Relaxed structures from a DFT study of the reaction CH3* → CH3(g) (desorption of a radical) at a surface N atom on otherwise H-covered GaN(000-1)

They can include metastable forms and reference structures, such as a clean host or a free molecule. Learned potentials proposed many of the starting structures, and made any amorphous part.

A slab (CGa48H29N51), relaxed in r2SCAN+rVV10 with the first 45 atoms held:
129
Lattice="11.0051 0 0 -5.5026 9.5307 0 0 0 25" pbc="T T F"
H 0.884 0.057 6
H 2.359 0.795 6
H 7.762 2.325 6
H 6.386 3.234 6
H 7.861 3.972 6
H 2.26 5.502 6
H 0.884 6.411 6
H 2.359 7.149 6
H -3.243 8.679 6
N 1.834 0 6.337
N 7.337 3.177 6.337
N 1.834 6.354 6.337
H 7.337 0 6.707
H -0.917 1.588 6.707
H 4.586 1.588 6.707
H 1.834 3.177 6.707
H -0.917 4.765 6.707
H 4.585 4.765 6.707
H -3.668 6.354 6.707
H -0.917 7.942 6.707
H 4.585 7.942 6.707
Ga 1.834 0 8.277
Ga 7.337 0 8.277
Ga -0.917 1.588 8.277
Ga 4.586 1.588 8.277
Ga 1.834 3.177 8.277
Ga 7.337 3.177 8.277
Ga -0.917 4.765 8.277
Ga 4.585 4.765 8.277
Ga -3.668 6.354 8.277
Ga 1.834 6.354 8.277
Ga -0.917 7.942 8.277
Ga 4.585 7.942 8.277
N 3.668 0 8.915
N 9.171 0 8.915
N 0.917 1.588 8.915
N 6.42 1.588 8.915
N -1.834 3.177 8.915
N 3.668 3.177 8.915
N 0.917 4.765 8.915
N 6.42 4.765 8.915
N -1.834 6.354 8.915
N 3.668 6.354 8.915
N -4.585 7.942 8.915
N 0.917 7.942 8.915
Ga 9.171 0 10.849
Ga 3.669 3.177 10.848
Ga -1.834 6.354 10.849
Ga 3.664 0 10.863
Ga 0.919 1.584 10.862
Ga 6.422 1.593 10.863
Ga 9.165 3.177 10.863
Ga 0.919 4.77 10.862
Ga 6.422 4.761 10.863
Ga 3.663 6.354 10.863
Ga -4.583 7.946 10.863
Ga 0.92 7.938 10.863
N 1.834 0 11.517
N 7.336 0 11.503
N -0.917 1.589 11.503
N 4.586 1.588 11.504
N 1.834 3.177 11.5
N 7.337 3.177 11.517
N -0.917 4.765 11.503
N 4.586 4.765 11.504
N -3.669 6.354 11.503
N 1.834 6.354 11.517
N -0.917 7.943 11.504
N 4.586 7.942 11.504
Ga 7.327 0 13.443
Ga -0.913 1.598 13.443
Ga 4.59 1.58 13.444
Ga 1.824 3.177 13.438
Ga -0.913 4.756 13.443
Ga 4.59 4.774 13.444
Ga 7.327 6.354 13.444
Ga 4.591 7.934 13.443
Ga -0.912 7.951 13.444
Ga 1.835 0 13.466
Ga 7.337 3.177 13.467
Ga 1.835 6.354 13.466
N 3.676 0 14.101
N 9.171 0 14.095
N 0.914 1.597 14.097
N 6.415 1.582 14.101
N -1.826 3.177 14.102
N 3.665 3.177 14.095
N 0.914 4.756 14.098
N 6.415 4.772 14.101
N -1.834 6.354 14.095
N 3.677 6.354 14.101
N 0.913 7.949 14.101
N 6.416 7.936 14.101
Ga 9.172 0.001 16.01
Ga 0.958 1.532 16.049
Ga 3.657 3.177 16.01
Ga 0.959 4.822 16.05
Ga -1.833 6.353 16.01
Ga 3.594 0.001 16.057
Ga 6.455 1.655 16.056
Ga 9.095 3.177 16.058
Ga 6.455 4.699 16.055
Ga 3.594 6.353 16.057
Ga 0.955 7.874 16.056
Ga -4.547 8.011 16.056
N 7.335 0 16.639
N -0.914 1.59 16.639
N 4.584 1.59 16.641
N -0.913 4.763 16.64
N 4.583 4.764 16.64
N 7.335 6.354 16.639
N -0.916 7.943 16.64
N 4.586 7.941 16.64
N 1.833 0.005 16.69
N 1.831 3.177 16.692
N 7.336 3.177 16.692
N 1.833 6.35 16.689
H 7.357 0.001 17.658
H 4.579 1.61 17.66
H 10.081 1.567 17.659
H 4.581 4.744 17.66
H -0.925 4.787 17.659
H -3.649 6.353 17.658
H -0.927 7.924 17.66
H 4.576 7.961 17.66
C 1.84 3.175 18.174
H 2.31 2.267 18.566
H 0.819 3.203 18.574
H 2.359 4.053 18.573
